Relaxed structures: P-4m2 HgCdTe2(001) [zincblende (100)] on Amm2 BaTiO3(100)

4 cells of HgCdTe2(001) on 5 of BaTiO3(100), with [010] along [031]; the film is strained by −2.5% and −2.8% in the plane and +3.8% along its normal. The learned potential PET-MAD placed the film on the substrate, for up to three pairs of terminations. DFT then relaxed up to 6 Å on each side of the interface, with the rest of the substrate held and the rest of the film rigid, and the same atoms of each slab alone.

The interface (25 Ba, 16 Cd, 16 Hg, 75 O, 32 Te and 25 Ti atoms), relaxed in r2SCAN+rVV10:
189
Lattice="-8.0162 4.0134 0 -4.0345 -8.0268 0 0 0 60.48" pbc="T T F"
O -7.891 -5.929 7.524
O -3.878 -5.929 7.524
O -9.95 -3.867 7.526
O -5.936 -3.867 7.526
O -7.881 -1.916 7.524
O -3.867 -1.916 7.524
O -9.939 0.146 7.526
O -5.926 0.146 7.526
O -1.912 0.146 7.526
O -7.87 2.098 7.524
Ti -6.092 -6.077 7.645
Ti -10.095 -2.063 7.645
Ti -6.081 -2.063 7.645
Ti -2.068 -2.063 7.645
Ti -6.071 1.95 7.645
Ba -12.043 -4.007 9.442
Ba -8.029 -4.007 9.442
Ba -4.016 -4.007 9.442
Ba -8.018 0.006 9.442
Ba -4.005 0.006 9.442
O -5.973 -5.959 9.524
O -9.976 -1.945 9.524
O -5.963 -1.945 9.524
O -1.949 -1.945 9.524
O -5.952 2.068 9.524
Ti -6.096 -6.079 11.527
O -7.94 -5.962 11.511
O -3.927 -5.962 11.511
O -9.984 -3.913 11.511
O -5.971 -3.913 11.511
Ti -10.099 -2.066 11.527
Ti -6.086 -2.066 11.527
Ti -2.073 -2.066 11.527
O -7.93 -1.949 11.511
O -3.916 -1.949 11.511
O -9.974 0.1 11.511
O -5.96 0.1 11.511
O -1.947 0.1 11.511
Ti -6.075 1.947 11.527
O -7.919 2.064 11.511
O -5.981 -5.965 13.492
Ba -12.045 -4.008 13.492
Ba -8.032 -4.008 13.492
Ba -4.019 -4.008 13.492
O -9.984 -1.952 13.492
O -5.97 -1.952 13.492
O -1.957 -1.952 13.492
Ba -8.022 0.005 13.492
Ba -4.008 0.005 13.492
O -5.96 2.062 13.492
Ti -6.077 -6.061 15.477
O -7.961 -5.971 15.477
O -3.948 -5.971 15.477
O -9.995 -3.932 15.477
O -5.982 -3.932 15.477
Ti -10.08 -2.048 15.477
O -7.951 -1.958 15.477
Ti -6.067 -2.048 15.477
O -3.937 -1.958 15.477
Ti -2.054 -2.048 15.477
O -9.985 0.081 15.477
O -5.971 0.081 15.477
O -1.958 0.081 15.477
Ti -6.056 1.965 15.477
O -7.94 2.055 15.477
O -5.981 -5.965 17.463
Ba -12.045 -4.008 17.463
Ba -8.032 -4.008 17.463
Ba -4.019 -4.008 17.463
O -9.984 -1.952 17.463
O -5.97 -1.952 17.463
O -1.957 -1.952 17.463
Ba -8.022 0.005 17.463
Ba -4.008 0.005 17.463
O -5.96 2.062 17.463
Ti -6.077 -6.061 19.449
O -7.961 -5.971 19.449
O -3.948 -5.971 19.449
O -9.995 -3.932 19.449
O -5.982 -3.932 19.449
Ti -10.08 -2.048 19.449
O -7.951 -1.958 19.449
Ti -6.067 -2.048 19.449
O -3.937 -1.958 19.449
Ti -2.054 -2.048 19.449
O -9.985 0.081 19.449
O -5.971 0.081 19.449
O -1.958 0.081 19.449
Ti -6.056 1.965 19.449
O -7.94 2.055 19.449
O -5.982 -5.966 21.414
Ba -12.039 -4.006 21.418
Ba -8.034 -4.006 21.417
Ba -4.017 -4.006 21.409
O -9.987 -1.962 21.427
O -1.947 -1.956 21.415
O -5.981 -1.949 21.418
Ba -8.02 0.008 21.415
Ba -4.004 0.008 21.409
O -5.963 2.064 21.43
O -7.977 -5.979 23.44
O -3.963 -5.978 23.437
O -5.999 -3.942 23.437
O -3.946 -1.97 23.424
O -9.98 0.06 23.438
O -5.984 0.068 23.437
O -1.957 0.063 23.44
Ti -6.062 -6.045 23.464
O -9.999 -3.947 23.485
Ti -10.072 -2.031 23.48
O -7.979 -1.964 23.465
Ti -6.068 -2.024 23.461
Ti -2.026 -2.042 23.46
Ti -6.031 1.979 23.48
O -7.941 2.053 23.469
O -5.98 -5.964 25.342
Ba -8.017 -4.009 25.349
Ba -4.042 -3.981 25.274
O -1.957 -1.97 25.343
O -5.969 -1.936 25.34
Ba -3.984 -0.025 25.274
Ba -0.012 0.005 25.349
O -10.027 -1.928 25.389
Ba -8.024 0.006 25.352
O -5.918 2.029 25.395
Hg -2.901 -5.075 28.59
Hg -5.093 1.191 28.556
Te -5.27 -3.834 28.825
Te -2.721 -0.045 28.815
Te -8.522 -2.185 28.887
Te -7.487 2.304 28.889
Cd -3.988 -1.938 30.544
Cd -6.011 -5.957 30.587
Cd -10.019 -3.957 30.605
Cd -7.998 0.058 30.625
Te -4.003 -6.943 32.29
Te -8.018 -4.976 32.292
Te -2.015 -2.958 32.284
Te -5.965 -0.932 32.286
Hg -2.996 -4.955 33.986
Hg -7.005 -2.949 33.986
Hg -0.979 -0.942 33.986
Hg -4.987 1.065 33.986
Te -5 -3.952 35.695
Te -9.009 -1.946 35.695
Te -2.983 0.061 35.695
Te -6.991 2.068 35.695
Cd -6.009 -5.959 37.389
Cd -10.017 -3.952 37.389
Cd -3.992 -1.946 37.389
Cd -8 0.061 37.389
Te -4.005 -6.962 39.083
Te -8.013 -4.955 39.083
Te -1.988 -2.949 39.083
Te -5.996 -0.942 39.083
Hg -2.996 -4.955 40.792
Hg -7.005 -2.949 40.792
Hg -0.979 -0.942 40.792
Hg -4.987 1.065 40.792
Te -5 -3.952 42.501
Te -9.009 -1.946 42.501
Te -2.983 0.061 42.501
Te -6.991 2.068 42.501
Cd -6.009 -5.959 44.195
Cd -10.017 -3.952 44.195
Cd -3.992 -1.946 44.195
Cd -8 0.061 44.195
Te -4.005 -6.962 45.889
Te -8.013 -4.955 45.889
Te -1.988 -2.949 45.889
Te -5.996 -0.942 45.889
Hg -2.996 -4.955 47.598
Hg -7.005 -2.949 47.598
Hg -0.979 -0.942 47.598
Hg -4.987 1.065 47.598
Te -5.015 -3.949 49.307
Te -9 -1.952 49.307
Te -2.974 0.054 49.307
Te -7.006 2.072 49.307
Cd -6.017 -5.959 51.004
Cd -10.023 -3.953 51
Cd -3.997 -1.947 51
Cd -8.008 0.061 51.004
Te -3.834 -6.611 52.75
Te -8.188 -5.29 52.759
Te -2.163 -3.284 52.759
Te -5.824 -0.591 52.75
Hg -7.002 -2.943 52.881
Hg -0.977 -0.936 52.881

The strained slab of P-4m2 HgCdTe2(001) [zincblende (100)] alone (16 Cd, 16 Hg and 32 Te atoms), relaxed in r2SCAN+rVV10:
64
Lattice="-8.0162 4.0134 0 -4.0345 -8.0268 0 0 0 38.4" pbc="T T F"
Hg -2.999 -4.955 7.118
Hg -4.99 1.065 7.118
Te -8.648 -2.124 7.25
Te -2.622 -0.117 7.25
Te -5.364 -3.767 7.25
Te -7.355 2.253 7.25
Cd -6.01 -5.955 8.99
Cd -10.017 -3.949 8.99
Cd -3.992 -1.942 8.99
Cd -8.001 0.064 8.99
Te -3.998 -6.945 10.699
Te -8.023 -4.971 10.699
Te -1.997 -2.965 10.699
Te -5.988 -0.925 10.699
Hg -2.995 -4.956 12.392
Hg -7.003 -2.95 12.392
Hg -0.978 -0.943 12.392
Hg -4.986 1.064 12.392
Te -4.999 -3.953 14.101
Te -9.007 -1.946 14.101
Te -2.982 0.06 14.101
Te -6.99 2.067 14.101
Cd -6.008 -5.96 15.795
Cd -10.016 -3.953 15.795
Cd -3.99 -1.946 15.795
Cd -7.998 0.06 15.795
Te -4.003 -6.963 17.489
Te -8.012 -4.956 17.489
Te -1.986 -2.95 17.489
Te -5.994 -0.943 17.489
Hg -2.995 -4.956 19.198
Hg -7.003 -2.95 19.198
Hg -0.978 -0.943 19.198
Hg -4.986 1.064 19.198
Te -4.999 -3.953 20.907
Te -9.007 -1.946 20.907
Te -2.982 0.06 20.907
Te -6.99 2.067 20.907
Cd -6.008 -5.96 22.601
Cd -10.016 -3.953 22.601
Cd -3.99 -1.946 22.601
Cd -7.998 0.06 22.601
Te -4.003 -6.963 24.295
Te -8.012 -4.956 24.295
Te -1.986 -2.95 24.295
Te -5.994 -0.943 24.295
Hg -2.995 -4.956 26.004
Hg -7.003 -2.95 26.004
Hg -0.978 -0.943 26.004
Hg -4.986 1.064 26.004
Te -5.014 -3.949 27.712
Te -8.998 -1.953 27.713
Te -2.973 0.054 27.713
Te -7.005 2.071 27.712
Cd -6.015 -5.96 29.409
Cd -10.021 -3.954 29.406
Cd -3.996 -1.948 29.406
Cd -8.006 0.06 29.409
Te -3.832 -6.612 31.156
Te -8.187 -5.291 31.165
Te -2.161 -3.284 31.165
Te -5.823 -0.592 31.156
Hg -7 -2.944 31.287
Hg -0.975 -0.937 31.287

The interface (25 Ba, 16 Cd, 16 Hg, 75 O, 32 Te and 25 Ti atoms), relaxed in r2SCAN+rVV10:
189
Lattice="-8.0162 4.0134 0 -4.0345 -8.0268 0 0 0 60.48" pbc="T T F"
O -5.98 -5.962 7.78
Ba -8.033 -4.016 7.827
Ba -4.02 -4.016 7.827
O -9.983 -1.949 7.78
O -5.97 -1.949 7.78
O -1.956 -1.949 7.78
Ba -8.022 -0.002 7.827
Ba -4.009 -0.002 7.827
O -5.959 2.065 7.78
Ba -8.012 4.011 7.827
Ti -6.064 -6.054 9.672
O -7.977 -5.98 9.686
O -3.964 -5.98 9.686
O -10.003 -3.945 9.686
O -5.99 -3.945 9.686
Ti -10.067 -2.04 9.672
O -7.966 -1.967 9.686
Ti -6.053 -2.04 9.672
O -3.953 -1.967 9.686
Ti -2.04 -2.04 9.672
O -9.992 0.068 9.686
O -5.979 0.068 9.686
O -1.966 0.068 9.686
O -7.956 2.046 9.686
Ti -6.043 1.973 9.672
O -5.981 -5.965 11.715
Ba -12.045 -4.01 11.723
Ba -8.031 -4.01 11.723
Ba -4.018 -4.01 11.723
O -9.984 -1.951 11.715
O -5.971 -1.951 11.715
O -1.958 -1.951 11.715
Ba -8.021 0.003 11.723
Ba -4.007 0.003 11.723
O -5.96 2.062 11.715
Ti -6.077 -6.061 13.685
O -7.961 -5.971 13.685
O -3.948 -5.971 13.685
O -9.995 -3.932 13.685
O -5.982 -3.932 13.685
Ti -10.08 -2.048 13.685
O -7.951 -1.958 13.685
Ti -6.067 -2.048 13.685
O -3.937 -1.958 13.685
Ti -2.054 -2.048 13.685
O -9.985 0.081 13.685
O -5.971 0.081 13.685
O -1.958 0.081 13.685
Ti -6.056 1.965 13.685
O -7.94 2.055 13.685
O -5.981 -5.965 15.67
Ba -12.045 -4.008 15.67
Ba -8.032 -4.008 15.67
Ba -4.019 -4.008 15.67
O -9.984 -1.952 15.67
O -5.97 -1.952 15.67
O -1.957 -1.952 15.67
Ba -8.022 0.005 15.67
Ba -4.008 0.005 15.67
O -5.96 2.062 15.67
Ti -6.077 -6.061 17.656
O -7.961 -5.971 17.656
O -3.948 -5.971 17.656
O -9.995 -3.932 17.656
O -5.982 -3.932 17.656
Ti -10.08 -2.048 17.656
O -7.951 -1.958 17.656
Ti -6.067 -2.048 17.656
O -3.937 -1.958 17.656
Ti -2.054 -2.048 17.656
O -9.985 0.081 17.656
O -5.971 0.081 17.656
O -1.958 0.081 17.656
Ti -6.056 1.965 17.656
O -7.94 2.055 17.656
O -5.981 -5.965 19.642
Ba -12.045 -4.008 19.642
Ba -8.032 -4.008 19.642
Ba -4.019 -4.008 19.642
O -9.984 -1.952 19.642
O -5.97 -1.952 19.642
O -1.957 -1.952 19.642
Ba -8.022 0.005 19.642
Ba -4.008 0.005 19.642
O -5.96 2.062 19.642
Ti -6.1 -6.075 21.627
O -7.952 -5.963 21.629
O -3.935 -5.961 21.625
O -9.992 -3.918 21.61
O -5.975 -3.913 21.626
Ti -10.106 -2.066 21.597
Ti -6.076 -2.063 21.623
Ti -2.065 -2.066 21.604
O -3.92 -1.95 21.629
O -7.93 -1.949 21.625
O -9.98 0.096 21.628
O -5.96 0.098 21.624
O -1.951 0.098 21.633
Ti -6.072 1.951 21.593
O -7.93 2.059 21.611
O -5.978 -5.935 23.621
O -9.974 -1.977 23.6
O -5.959 -1.944 23.645
O -1.933 -1.939 23.617
Ba -7.997 -0.013 23.641
O -5.981 2.089 23.588
Ba -4.045 -7.998 23.69
Ba -8.028 -3.995 23.676
Ba -4.046 -3.978 23.703
Ba -3.989 -0.026 23.716
Ti -6.064 1.948 25.437
Ti -6.141 -6.067 25.531
O -7.97 -5.945 25.507
Ti -1.963 -2.129 25.488
Ti -10.119 -2.031 25.459
O -9.928 0.068 25.496
O -3.891 -5.909 25.555
O -9.947 -3.881 25.638
O -5.967 -3.846 25.65
Ti -6.149 -2.05 25.575
O -7.932 -1.923 25.617
O -5.95 0.154 25.55
O -1.926 0.188 25.617
O -7.904 2.098 25.586
O -3.77 -1.939 25.695
Hg -9.457 -4.25 28.274
Hg -3.614 -2.314 28.306
Te -6.022 -1.203 28.643
Te -3.84 -7.15 28.723
Te -7.125 -5.534 28.658
Te -9.214 0.619 28.698
Cd -4.529 0.664 30.31
Cd -6.541 -3.367 30.43
Cd -10.536 -1.278 30.397
Cd -8.505 2.744 30.458
Te -4.519 -4.315 32.12
Te -8.555 -2.336 32.101
Te -2.562 -0.319 32.095
Te -6.479 1.683 32.087
Hg -5.545 -6.337 33.79
Hg -9.553 -4.33 33.79
Hg -3.528 -2.323 33.79
Hg -7.536 -0.317 33.79
Te -7.549 -5.333 35.499
Te -11.557 -3.327 35.499
Te -5.532 -1.32 35.499
Te -9.54 0.687 35.499
Cd -6.541 -3.327 37.193
Cd -10.549 -1.32 37.193
Cd -4.523 0.687 37.193
Cd -8.532 2.693 37.193
Te -4.537 -4.33 38.887
Te -8.545 -2.323 38.887
Te -2.519 -0.317 38.887
Te -6.527 1.69 38.887
Hg -5.545 -6.337 40.596
Hg -9.553 -4.33 40.596
Hg -3.528 -2.323 40.596
Hg -7.536 -0.317 40.596
Te -7.549 -5.333 42.305
Te -11.557 -3.327 42.305
Te -5.532 -1.32 42.305
Te -9.54 0.687 42.305
Cd -6.541 -3.327 43.999
Cd -10.549 -1.32 43.999
Cd -4.523 0.687 43.999
Cd -8.532 2.693 43.999
Te -4.537 -4.33 45.693
Te -8.545 -2.323 45.693
Te -2.519 -0.317 45.693
Te -6.527 1.69 45.693
Hg -5.545 -6.337 47.402
Hg -9.553 -4.33 47.402
Hg -3.528 -2.323 47.402
Hg -7.536 -0.317 47.402
Te -7.54 -5.34 49.111
Te -11.572 -3.323 49.11
Te -5.547 -1.316 49.11
Te -9.531 0.68 49.111
Cd -6.548 -3.326 50.807
Cd -10.554 -1.321 50.804
Cd -4.529 0.685 50.804
Cd -8.539 2.693 50.807
Te -4.365 -3.979 52.554
Te -8.72 -2.658 52.562
Te -2.694 -0.652 52.562
Te -6.356 2.042 52.554
Hg -5.543 -6.331 52.685
Hg -7.533 -0.311 52.685
